Relaxed structures from a DFT study of a 3-layer stack of MoSi2N4 in AbBcBbA CaAbAaC AcCbCcA stacking; sites lettered from the bottom, anions in capitals

They can include metastable forms, forms that only their symmetry keeps from distorting, and reference structures, such as a clean host or a free molecule. Many lattices were held, and may come from another functional.

A free-standing sheet (3 Mo, 12 N and 6 Si atoms), relaxed in r2SCAN+rVV10:
21
Lattice="2.5036 -1.4454 0 2.5036 1.4454 0 0 0 42" pbc="T T F"
N 0 0 7.617
Si 1.669 0 8.112
N 1.669 0 9.846
Mo 3.338 0 11.093
N 1.669 0 12.339
Si 1.669 0 14.073
N 0 0 14.566
N 3.338 0 17.561
Si 0 0 18.053
N 0 0 19.787
Mo 1.669 0 21.033
N 0 0 22.28
Si 0 0 24.014
N 3.338 0 24.505
N 0 0 27.402
Si 3.338 0 27.893
N 3.338 0 29.627
Mo 1.669 0 30.874
N 3.338 0 32.12
Si 3.338 0 33.855
N 0 0 34.35

A free-standing sheet (3 Mo, 12 N and 6 Si atoms), relaxed in rev-vdW-DF2:
21
Lattice="2.5144 -1.4517 0 2.5144 1.4517 0 0 0 42" pbc="T T F"
N 0 0 7.565
Si 1.676 0 8.067
N 1.676 0 9.812
Mo 3.353 0 11.058
N 1.676 0 12.304
Si 1.676 0 14.048
N 0 0 14.55
N 3.353 0 17.544
Si 0 0 18.045
N 0 0 19.789
Mo 1.676 0 21.035
N 0 0 22.281
Si 0 0 24.026
N 3.353 0 24.525
N 0 0 27.417
Si 3.353 0 27.916
N 3.353 0 29.661
Mo 1.676 0 30.907
N 3.353 0 32.153
Si 3.353 0 33.898
N 0 0 34.4

A free-standing sheet (3 Mo, 12 N and 6 Si atoms), relaxed in optB86b-vdW:
21
Lattice="2.5139 -1.4514 0 2.5139 1.4514 0 0 0 42" pbc="T T F"
N 0 0 7.562
Si 1.676 0 8.067
N 1.676 0 9.812
Mo 3.352 0 11.058
N 1.676 0 12.304
Si 1.676 0 14.049
N 0 0 14.553
N 3.352 0 17.541
Si 0 0 18.044
N 0 0 19.789
Mo 1.676 0 21.035
N 0 0 22.281
Si 0 0 24.026
N 3.352 0 24.528
N 0 0 27.414
Si 3.352 0 27.916
N 3.352 0 29.661
Mo 1.676 0 30.907
N 3.352 0 32.153
Si 3.352 0 33.899
N 0 0 34.403

A free-standing sheet (3 Mo, 12 N and 6 Si atoms), relaxed in LDA:
21
Lattice="2.4929 -1.4392 0 2.4929 1.4392 0 0 0 42" pbc="T T F"
N 0 0 7.676
Si 1.662 0 8.172
N 1.662 0 9.904
Mo 3.324 0 11.135
N 1.662 0 12.366
Si 1.662 0 14.098
N 0 0 14.593
N 3.324 0 17.593
Si 0 0 18.086
N 0 0 19.819
Mo 1.662 0 21.05
N 0 0 22.281
Si 0 0 24.013
N 3.324 0 24.505
N 0 0 27.36
Si 3.324 0 27.852
N 3.324 0 29.584
Mo 1.662 0 30.815
N 3.324 0 32.046
Si 3.324 0 33.779
N 0 0 34.274
